Relaxed crystal structures

TaO2(OH) (Ima2), relaxed in r2SCAN+D4:
{"group": "Ima2", "cell": {"a": 3.823, "b": 16.326, "c": 3.876}, "sites": [["Ta", "4b", 0.25, 0.0836, 0], ["O", "4b", 0.25, 0.0856, 0.485], ["O", "4b", 0.25, 0.1999, 0.9853], ["O", "4b", 0.25, 0.5505, 0.4824], ["H", "4b", 0.25, 0.2369, 0.7775]]}
